Relaxed surfaces of ZrN2Zn2O (P3m1)

Miller indices refer to the conventional cell with roughly a = 3.2 Å, c = 7.9 Å. A slab's termination, or an adsorbate's site, needn't be the most stable one. Unless it was free, the lattice is the bulk crystal's, which may come from another functional.

A (11-20) slab (14 N, 7 O, 14 Zn and 7 Zr atoms), relaxed in r2SCAN+rVV10:
42
Lattice="5.6195 0 0 0 7.9229 0 0 0 24.7333" pbc="T T F"
Zn 0.998 2.592 7.194
N 1.582 0.846 7.3
N 0.047 4.117 7.515
O 3.719 6.704 7.582
Zr 0.014 7.507 7.627
Zn 3.87 4.778 7.735
Zr 2.785 0.166 8.892
N 4.758 0.92 8.94
Zn 1.129 4.687 9.075
Zn 4.742 2.888 9.214
N 2.954 3.916 9.219
O 1.013 6.737 9.166
N 1.908 0.995 10.689
O 3.788 6.861 10.736
Zr 0.013 0.095 10.751
Zn 1.986 2.933 10.788
N 0.092 3.926 10.755
Zn 3.861 4.912 10.762
Zr 2.831 0.032 12.367
N 4.708 1.043 12.367
Zn 4.773 2.99 12.367
N 2.895 3.98 12.367
Zn 1.027 4.855 12.367
O 0.927 6.835 12.367
Zn 1.986 2.933 13.946
Zr 0.013 0.095 13.982
N 1.908 0.995 14.045
N 0.092 3.926 13.979
Zn 3.861 4.912 13.971
O 3.788 6.861 13.997
Zn 4.742 2.888 15.519
N 2.954 3.916 15.514
O 1.013 6.737 15.567
Zn 1.129 4.687 15.658
Zr 2.785 0.166 15.841
N 4.758 0.92 15.793
Zn 3.87 4.778 16.999
Zr 0.014 7.507 17.106
N 0.047 4.117 17.219
O 3.719 6.704 17.151
N 1.582 0.846 17.433
Zn 0.998 2.592 17.539

A (11-20) slab (22 N, 11 O, 22 Zn and 11 Zr atoms), relaxed in r2SCAN+rVV10 with the first 18 atoms held:
66
Lattice="5.6195 0 0 0 7.9229 0 0 0 31.2222" pbc="T T F"
Zr 0 0 13.989
N 1.873 0.945 13.989
Zn 1.873 2.898 13.989
N 0 3.898 13.989
Zn 3.746 4.792 13.989
O 3.746 6.763 13.989
Zr 2.81 0 15.611
N 4.683 0.945 15.611
Zn 4.683 2.898 15.611
N 2.81 3.898 15.611
Zn 0.937 4.792 15.611
O 0.937 6.763 15.611
Zr 0 0 17.233
N 1.873 0.945 17.233
Zn 1.873 2.898 17.233
N 0 3.898 17.233
Zn 3.746 4.792 17.233
O 3.746 6.763 17.233
Zn 0.938 2.506 7.179
N 1.539 0.765 7.262
N 5.606 4.025 7.515
O 3.676 6.618 7.544
Zr 5.592 7.422 7.595
Zn 3.812 4.695 7.736
Zr 2.745 0.081 8.843
N 4.716 0.833 8.906
Zn 1.07 4.6 9.07
O 0.979 6.651 9.126
Zn 4.682 2.8 9.21
N 2.897 3.838 9.222
N 1.871 0.922 10.642
Zr 5.597 0.006 10.726
O 3.752 6.775 10.707
Zn 1.921 2.857 10.79
N 0.025 3.833 10.759
Zn 3.8 4.824 10.771
N 4.679 0.955 12.326
O 0.914 6.756 12.313
Zr 2.799 7.906 12.289
Zn 4.7 2.899 12.383
N 2.819 3.895 12.377
Zn 0.949 4.785 12.351
Zn 4.7 2.899 18.839
N 2.819 3.895 18.845
N 4.679 0.955 18.896
Zn 0.949 4.785 18.871
O 0.914 6.756 18.909
Zr 2.799 7.906 18.934
Zn 1.921 2.857 20.432
Zr 5.597 0.006 20.496
N 0.025 3.833 20.463
Zn 3.8 4.824 20.451
O 3.752 6.775 20.515
N 1.871 0.922 20.58
Zn 4.682 2.8 22.012
N 2.897 3.838 22
O 0.979 6.651 22.096
Zn 1.07 4.6 22.152
N 4.716 0.833 22.316
Zr 2.745 0.081 22.379
Zn 3.812 4.695 23.486
Zr 5.592 7.422 23.627
N 5.606 4.025 23.707
O 3.676 6.618 23.678
N 1.539 0.765 23.96
Zn 0.938 2.506 24.043
